Relaxed structures: Pnma GeS(100) on P21/c La2SiO5(010)

4 cells of GeS(100) on 1 of La2SiO5(010), with [010] along [001]; the film is strained by +1.9% and −4.7% in the plane and +0.8% along its normal. The learned potential PET-MAD placed the film on the substrate, for up to three pairs of terminations. DFT then relaxed up to 6 Å on each side of the interface, with the rest of the substrate held and the rest of the film rigid, and the same atoms of each slab alone.

The strained slab of Pnma GeS(100) alone (40 Ge and 40 S atoms), relaxed in r2SCAN+rVV10:
80
Lattice="7.0117 0 0 -2.962 8.7938 0 0 0 38.4" pbc="T T F"
Ge 1 1.955 7.191
Ge 4.506 1.955 7.19
Ge 1.272 6.351 7.191
Ge 4.778 6.351 7.191
S 2.728 0.353 7.498
S 6.233 0.353 7.498
S -0.506 4.75 7.498
S 3 4.75 7.498
S 1.106 2.537 9.539
S 4.612 2.537 9.539
S -2.128 6.934 9.539
S 1.378 6.934 9.539
Ge -0.614 4.143 9.85
Ge 2.891 4.143 9.85
Ge -0.343 8.54 9.85
Ge 3.163 8.54 9.85
Ge 0.893 0.753 12.561
Ge 4.399 0.753 12.561
Ge 1.165 5.15 12.561
Ge 4.671 5.15 12.561
S 2.681 2.365 12.856
S 6.187 2.365 12.856
S -0.553 6.762 12.856
S 2.953 6.762 12.856
S 0.793 0.168 14.94
S 4.299 0.168 14.94
S 1.065 4.565 14.94
S 4.571 4.565 14.94
Ge -0.729 2.95 15.233
Ge 2.777 2.95 15.233
Ge -0.457 7.347 15.233
Ge 3.049 7.347 15.233
Ge 0.935 1.903 17.858
Ge 4.441 1.903 17.858
Ge 1.207 6.299 17.858
Ge 4.713 6.299 17.858
S 2.654 0.293 18.155
S 6.16 0.293 18.155
S -0.58 4.69 18.155
S 2.926 4.69 18.155
S 1.037 2.49 20.23
S 4.543 2.49 20.23
S -2.197 6.887 20.23
S 1.309 6.887 20.23
Ge -0.675 4.103 20.528
Ge 2.831 4.103 20.528
Ge -0.403 8.5 20.528
Ge 3.103 8.5 20.528
Ge 0.893 0.753 23.161
Ge 4.399 0.753 23.161
Ge 1.165 5.15 23.161
Ge 4.671 5.15 23.161
S 2.681 2.365 23.456
S 6.187 2.365 23.456
S -0.553 6.762 23.456
S 2.953 6.762 23.456
S 0.793 0.168 25.539
S 4.299 0.168 25.539
S 1.065 4.565 25.539
S 4.571 4.565 25.539
Ge -0.729 2.95 25.833
Ge 2.777 2.95 25.833
Ge -0.457 7.347 25.833
Ge 3.049 7.347 25.833
Ge 1.003 1.965 28.575
Ge 4.509 1.965 28.575
Ge 1.275 6.361 28.575
Ge 4.781 6.361 28.575
S 2.719 0.36 28.894
S 6.225 0.36 28.894
S -0.515 4.757 28.894
S 2.991 4.757 28.894
S 1.105 2.57 30.913
S 4.611 2.57 30.913
S -2.129 6.967 30.913
S 1.377 6.967 30.913
Ge -0.621 4.176 31.25
Ge 2.885 4.176 31.25
Ge -0.349 8.573 31.25
Ge 3.156 8.573 31.25
